Relaxed point defects in CsTaMo3Se6S2 (P-6m2)

Each is one defect in a periodic cell, named by the atoms that it adds and removes. Nearby atoms may have rearranged, and its site needn't be the most stable one. Unless it was free, the lattice is the bulk crystal's, which may come from another functional.

One Se vacancy (Cs6Mo18S12Se35Ta6), relaxed in r2SCAN+rVV10:
77
Lattice="-9.966 -5.7539 0 9.966 -5.7539 0 0 0 18.6687" pbc="T T T"
Mo -1.789 -8.531 0.048
Ta -3.317 -5.757 0.036
Mo -0.151 -5.693 0.048
Ta -0.084 -11.445 0.142
Mo -4.976 -8.601 0.099
Mo 1.597 -8.594 0.125
Mo 4.864 -8.633 0.135
Mo -6.702 -5.65 0.135
Ta 3.225 -5.712 0.142
Mo 6.575 -5.648 0.129
Mo -1.684 -2.898 0.099
Mo 1.535 -2.869 0.129
S -3.353 -9.471 1.623
S -0.118 -3.868 1.623
S 3.229 -9.536 1.654
Se -0.143 -9.426 1.774
Se -8.344 -6.685 1.784
Se -4.979 -6.678 1.76
Se 1.448 -6.671 1.774
Se 4.939 -6.693 1.784
Se 8.199 -6.713 1.776
Se -3.35 -3.857 1.76
Se 3.269 -3.744 1.776
Cs -2 -6.517 4.031
Cs 3.363 -5.744 4.759
Cs 0.011 -0.04 4.759
Se -0.003 -9.552 7.711
Se -5.002 -6.722 7.696
Se -1.645 -6.722 7.713
Se 1.627 -6.729 7.711
Se 5.015 -6.729 7.716
Se 8.269 -6.73 7.716
Se -3.324 -3.815 7.696
Se 3.319 -3.796 7.716
Se 1.691 -0.978 7.716
S -3.325 -9.586 7.841
S -6.644 -3.836 7.842
S -0.005 -3.836 7.841
Mo -4.935 -8.652 9.367
Mo -1.714 -8.656 9.37
Mo 1.71 -8.659 9.37
Ta 3.32 -5.752 9.369
Ta 9.964 -5.753 9.369
Mo -6.642 -5.698 9.366
Ta -3.33 -5.749 9.37
Mo -0.004 -5.696 9.37
Mo 6.641 -5.692 9.373
Mo -5.03 -2.907 9.366
Mo -1.619 -2.908 9.367
Mo 1.606 -2.906 9.373
S -3.326 -9.584 10.898
S -6.643 -3.837 10.895
S -0.007 -3.836 10.898
Se -0.002 -9.555 11.027
Se -8.278 -6.727 11.028
Se -5.018 -6.729 11.027
Se -1.638 -6.726 11.03
Se 1.63 -6.729 11.027
Se 5.008 -6.729 11.028
Se 8.273 -6.729 11.026
Se -3.325 -3.798 11.027
Se 3.32 -3.8 11.026
Cs -3.399 -5.71 14.025
Cs 9.933 -5.75 14.055
Cs 3.302 -5.727 14.055
Se -1.698 -6.692 17.005
Se -0.09 -9.508 17.116
Se -5.081 -6.665 17.106
Se 1.546 -6.676 17.116
Se 8.209 -6.682 17.144
Se -3.413 -3.775 17.106
Se 3.248 -3.768 17.144
S -3.374 -9.557 17.242
Se -8.351 -6.677 17.157
Se 4.929 -6.691 17.157
S -0.054 -3.808 17.242
S 3.237 -9.541 17.288
